Relaxed structures from a DFT study of the reaction BH2* → BH* + H* (decomposition of an adsorbed fragment; the group's H moves to a surface Si atom that is three or more bonds from its site, and its B atom bonds to a surface Si atom that is two bonds from its site) at neighbouring atoms of two dimers in one row (Si-BH2 and Si-H) on otherwise clean Si(001)-2×1

They can include metastable forms and reference structures, such as a clean host or a free molecule. Learned potentials proposed many of the starting structures, and made any amorphous part.

A slab (BH35Si112), relaxed in r2SCAN+rVV10 with the first 64 atoms held:
148
Lattice="15.3748 0 0 0 15.3748 0 0 0 22.5" pbc="T T F"
H 1.922 0.789 6
H 5.766 0.789 6
H 9.609 0.789 6
H 13.453 0.789 6
H 1.922 3.055 6
H 5.766 3.055 6
H 9.609 3.055 6
H 13.453 3.055 6
H 1.922 4.633 6
H 5.766 4.633 6
H 9.609 4.633 6
H 13.453 4.633 6
H 1.922 6.899 6
H 5.766 6.899 6
H 9.609 6.899 6
H 13.453 6.899 6
H 1.922 8.476 6
H 5.766 8.476 6
H 9.609 8.476 6
H 13.453 8.476 6
H 1.922 10.742 6
H 5.766 10.742 6
H 9.609 10.742 6
H 13.453 10.742 6
H 1.922 12.32 6
H 5.766 12.32 6
H 9.609 12.32 6
H 13.453 12.32 6
H 1.922 14.586 6
H 5.766 14.586 6
H 9.609 14.586 6
H 13.453 14.586 6
Si 1.922 1.922 6.968
Si 5.766 1.922 6.968
Si 9.609 1.922 6.968
Si 13.453 1.922 6.968
Si 1.922 5.766 6.968
Si 5.766 5.766 6.968
Si 9.609 5.766 6.968
Si 13.453 5.766 6.968
Si 1.922 9.609 6.968
Si 5.766 9.609 6.968
Si 9.609 9.609 6.968
Si 13.453 9.609 6.968
Si 1.922 13.453 6.968
Si 5.766 13.453 6.968
Si 9.609 13.453 6.968
Si 13.453 13.453 6.968
Si 0 1.922 8.327
Si 3.844 1.922 8.327
Si 7.687 1.922 8.327
Si 11.531 1.922 8.327
Si 0 5.766 8.327
Si 3.844 5.766 8.327
Si 7.687 5.766 8.327
Si 11.531 5.766 8.327
Si 0 9.609 8.327
Si 3.844 9.609 8.327
Si 7.687 9.609 8.327
Si 11.531 9.609 8.327
Si 0 13.453 8.327
Si 3.844 13.453 8.327
Si 7.687 13.453 8.327
Si 11.531 13.453 8.327
Si 3.904 0.004 9.685
Si 7.655 0.003 9.693
Si 11.544 0.007 9.711
Si 15.348 0 9.689
Si 3.86 3.832 9.671
Si 7.656 3.84 9.682
Si 11.574 3.838 9.668
Si 15.342 3.842 9.675
Si 3.872 7.697 9.657
Si 7.671 7.69 9.681
Si 11.58 7.696 9.684
Si 15.344 7.69 9.676
Si 3.88 11.53 9.699
Si 7.648 11.529 9.694
Si 11.544 11.522 9.693
Si 15.332 11.53 9.682
Si 1.948 -0.001 10.941
Si 9.628 3.831 10.935
Si 1.931 7.69 10.933
Si 9.582 0.02 11.011
Si 1.912 3.844 10.956
Si 9.631 7.708 10.959
Si 1.909 11.53 10.957
Si 9.591 11.501 10.987
Si 13.456 0 11.138
Si 5.741 3.803 11.098
Si 13.457 3.838 11.11
Si 5.752 7.715 11.076
Si 13.471 7.696 11.132
Si 13.441 11.53 11.124
Si 5.782 0.011 11.157
Si 5.769 11.534 11.162
Si 9.707 5.761 12.218
Si 1.926 1.916 12.274
Si 9.547 1.969 12.341
Si 1.912 5.779 12.262
Si 1.889 9.597 12.266
Si 9.56 13.436 12.29
Si 1.922 13.457 12.277
Si 5.709 5.765 12.39
Si 9.565 9.582 12.351
Si 13.469 1.928 12.531
Si 13.518 5.756 12.502
Si 5.78 9.586 12.55
Si 13.466 9.62 12.539
Si 13.456 13.448 12.535
Si 5.776 1.934 12.588
Si 5.768 13.466 12.569
Si 7.769 5.759 13.467
Si 3.762 5.801 13.749
Si 11.511 5.762 13.728
Si 3.737 1.797 13.815
Si 0.107 2.024 13.801
Si 11.446 1.973 13.783
Si 0.133 5.695 13.787
Si 3.736 9.572 13.753
Si 11.442 9.621 13.791
Si 0.109 9.677 13.796
Si 0.099 13.354 13.802
Si 11.422 13.405 13.772
Si 7.789 13.492 13.829
Si 3.736 13.579 13.818
Si 7.775 1.991 13.92
Si 7.76 9.495 13.894
Si 0.984 0 14.543
Si 2.825 3.809 14.521
Si 2.815 11.568 14.529
Si 10.483 0.009 14.559
Si 10.791 3.899 14.919
Si 0.681 7.684 14.894
Si 10.822 7.655 14.88
Si 8.428 4.033 15.044
Si 8.463 7.489 15.035
Si 3.064 7.684 14.994
Si 8.34 11.509 15.023
Si 10.743 11.516 14.971
Si 8.28 0.022 15.19
Si 0.614 3.856 15.226
Si 0.603 11.521 15.225
Si 3.205 0.002 15.285
B 7.605 5.773 15.584
H 6.422 5.786 15.782
H 3.625 7.68 16.374
H 7.86 11.541 16.435
